Relaxed surfaces of Cu2ZnTiSe4 (Pmn21)

Miller indices refer to the conventional cell with roughly a = 7.9 Å, b = 6.9 Å, c = 6.5 Å. A slab's termination, or an adsorbate's site, needn't be the most stable one. Unless it was free, the lattice is the bulk crystal's, which may come from another functional.

A (010) slab (8 Cu, 16 Se, 4 Ti and 4 Zn atoms), relaxed in r2SCAN:
32
Lattice="6.541 0 0 0 7.908 0 0 0 26.1431" pbc="T T F"
Se 0.795 1.981 7.251
Se 0.795 5.927 7.251
Cu 2.917 1.924 8.185
Cu 2.917 5.984 8.185
Ti 0.173 0 8.47
Se 4.263 0 8.478
Zn 0.084 3.954 8.517
Se 4.103 3.954 8.523
Se 0.904 0 10.787
Zn 3.366 0 10.794
Se 0.926 3.954 10.845
Ti 3.34 3.954 10.819
Cu 0.047 1.964 11.902
Cu 0.047 5.944 11.902
Se 4.186 1.996 11.981
Se 4.186 5.912 11.981
Se 0.916 1.958 14.162
Cu 3.318 1.99 14.241
Se 0.916 5.95 14.162
Cu 3.318 5.918 14.241
Ti 0.07 0 15.324
Se 4.196 0 15.298
Zn 0.096 3.954 15.349
Se 4.175 3.954 15.356
Se 0.833 0 17.62
Zn 3.354 0 17.626
Se 0.992 3.954 17.665
Ti 3.443 3.954 17.673
Cu 6.187 2.03 17.958
Cu 6.187 5.878 17.958
Se 4.065 1.973 18.892
Se 4.065 5.935 18.892

A (120) slab (16 Cu, 32 Se, 8 Ti and 8 Zn atoms), relaxed in r2SCAN:
64
Lattice="6.541 0 0 0 17.2209 0 0 0 28.3295" pbc="T T F"
Se 0.92 16.67 7.354
Se 4.181 1.936 7.585
Cu 3.072 17.17 8.157
Zn 6.356 1.314 8.334
Se 0.838 13.049 8.848
Ti 0.203 15.325 9.224
Se 4.299 15.386 9.172
Ti 3.487 2.822 9.731
Se 1.031 2.85 9.709
Cu 2.951 13.511 9.691
Se 4.005 5.12 9.897
Se 0.785 9.458 10.363
Cu 6.126 4.509 10.513
Zn 0.088 11.757 10.792
Se 4.109 11.759 10.798
Cu 2.915 9.753 11.25
Zn 3.39 16.345 11.281
Se 0.919 16.359 11.304
Cu 0.061 1.431 11.44
Se 4.206 1.418 11.611
Se 0.839 5.886 12.012
Cu 3.246 5.794 12.056
Se 4.192 8.06 12.288
Ti 0.074 8.182 12.273
Se 0.928 12.721 12.908
Ti 3.343 12.688 12.898
Cu 0.052 14.976 13.084
Se 4.187 14.952 13.161
Se 0.896 2.258 13.592
Cu 3.299 2.293 13.685
Se 4.123 4.546 13.935
Zn 0.058 4.57 13.945
Se 0.853 9.044 14.395
Zn 3.328 9.019 14.385
Cu 0.028 11.296 14.644
Se 4.166 11.331 14.738
Cu 3.323 15.834 15.245
Se 0.916 15.858 15.169
Ti 0.072 0.901 15.432
Se 4.198 0.868 15.421
Se 0.922 5.53 16.041
Ti 3.344 5.407 16.057
Se 4.109 7.704 16.317
Cu 6.517 7.795 16.273
Se 0.936 12.172 16.718
Cu 3.331 12.158 16.889
Zn 0.12 14.465 17.048
Se 4.19 14.452 17.025
Cu 6.186 3.837 17.079
Se 0.838 1.831 17.531
Zn 3.358 1.833 17.537
Cu 2.856 9.081 17.816
Se 4.056 4.131 17.966
Se 0.734 8.47 18.433
Cu 6.222 0.078 18.638
Se 4.301 10.739 18.62
Ti 0.216 10.767 18.598
Ti 3.473 15.486 19.105
Se 1.029 15.424 19.158
Se 4.109 0.541 19.481
Zn 3.085 12.276 19.995
Cu 6.342 13.64 20.173
Se 0.911 11.654 20.745
Se 4.191 14.141 20.976

A (110) slab (8 Cu, 16 Se, 4 Ti and 4 Zn atoms), relaxed in r2SCAN:
32
Lattice="6.541 0 0 0 10.4378 0 0 0 24.149" pbc="T T F"
Se 4.159 0.076 7.285
Se 0.893 8.087 7.739
Zn 6.35 10.163 8.154
Cu 3.054 8.757 8.395
Se 4.025 3.826 8.518
Se 1.044 1.607 8.968
Ti 3.498 1.586 9.056
Cu 6.133 3.41 9.32
Se 4.234 7.334 9.898
Ti 0.116 7.402 9.918
Se 0.875 5.147 10.355
Cu 3.287 5.1 10.396
Cu 0.041 0.793 11.033
Se 4.192 0.819 11.28
Zn 3.358 8.949 11.543
Se 0.871 8.984 11.588
Se 4.142 4.45 12.561
Zn 0.087 4.485 12.606
Se 0.921 2.176 12.869
Cu 3.311 2.203 13.116
Cu 0.016 8.334 13.753
Se 4.145 8.287 13.793
Ti 3.386 6.031 14.231
Se 0.963 6.099 14.251
Cu 2.863 10.023 14.829
Ti 0.228 1.41 15.093
Se 4.314 1.388 15.181
Se 0.754 9.608 15.631
Cu 6.324 4.676 15.754
Zn 3.079 3.27 15.995
Se 4.164 5.347 16.41
Se 0.888 2.92 16.864

A (230) slab (24 Cu, 48 Se, 12 Ti and 12 Zn atoms), relaxed in r2SCAN:
96
Lattice="6.541 0 0 0 27.3583 0 0 0 26.5842" pbc="T T F"
Se 1.009 2.218 7.156
Se 4.089 4.451 7.441
Se 0.956 8.94 7.404
Se 4.217 11.428 7.367
Cu 6.309 3.963 8.019
Cu 3.109 9.514 8.152
Zn 6.392 10.906 8.181
Ti 2.545 3.113 8.71
Se 0.668 26.172 9.019
Cu 0.107 1.147 9.093
Se 4.133 1.239 9.217
Se 1.071 12.609 9.334
Se 4.028 14.884 9.287
Se 0.81 19.337 9.306
Se 4.073 21.717 9.289
Se 0.981 5.513 9.405
Cu 3.454 5.643 9.392
Ti 0.22 7.841 9.411
Se 4.331 7.888 9.402
Ti 3.529 12.58 9.389
Zn 2.821 26.626 9.703
Cu 6.146 14.322 9.962
Cu 2.981 19.791 10.09
Zn 6.289 21.325 10.106
Cu 0.001 25.349 11.107
Se 0.953 2.273 11.152
Cu 0.059 11.436 11.216
Se 4.122 25.113 11.226
Cu 3.404 2.239 11.258
Se 0.906 9.117 11.346
Zn 3.386 9.12 11.348
Cu 3.26 15.839 11.339
Se 0.852 15.89 11.278
Se 4.2 18.124 11.276
Ti 0.084 18.197 11.296
Ti 3.342 22.833 11.295
Se 0.932 23.038 11.289
Se 4.208 11.433 11.447
Zn 0.082 4.551 11.513
Se 4.166 4.557 11.475
Ti 0.12 1.114 13.131
Cu 0.054 21.678 13.094
Se 4.236 1.039 13.174
Zn 3.352 19.379 13.224
Cu 3.301 26.13 13.248
Se 0.894 26.199 13.197
Cu 0.031 8.05 13.336
Se 0.914 12.473 13.275
Se 4.133 14.787 13.334
Se 0.863 19.393 13.251
Se 4.185 21.707 13.309
Se 0.965 5.782 13.41
Se 4.164 7.981 13.388
Zn 0.082 14.801 13.361
Ti 3.391 5.707 13.453
Cu 3.324 12.502 13.491
Se 0.896 2.265 15.109
Zn 3.352 2.271 15.071
Se 0.937 22.747 15.137
Cu 6.53 18.341 15.245
Zn 0.115 25.06 15.236
Se 4.176 25.062 15.238
Cu 0.134 4.583 15.326
Se 4.202 11.142 15.295
Ti 0.071 11.347 15.289
Ti 3.355 15.983 15.288
Se 0.929 16.056 15.308
Se 4.122 18.29 15.306
Se 4.224 4.548 15.432
Se 0.852 9.067 15.359
Cu 3.329 22.744 15.368
Cu 3.272 8.831 15.478
Zn 3.019 12.855 16.478
Cu 6.251 14.389 16.494
Cu 2.875 19.858 16.622
Zn 6.091 7.554 16.881
Cu 0.183 1.178 17.192
Se 4.252 1.309 17.179
Ti 0.259 21.6 17.195
Se 1.06 26.292 17.182
Ti 3.49 26.339 17.173
Se 0.802 12.463 17.295
Se 4.081 14.842 17.278
Se 0.758 19.296 17.297
Se 4.342 21.571 17.25
Se 0.862 5.582 17.367
Cu 3.377 5.675 17.491
Se 3.938 8.007 17.566
Ti 5.816 3.709 17.874
Zn 3.121 23.274 18.403
Cu 6.379 24.666 18.433
Cu 3.039 2.859 18.565
Se 0.819 2.371 19.143
Se 0.947 22.752 19.217
Se 4.226 25.24 19.18
Se 4.279 4.604 19.428
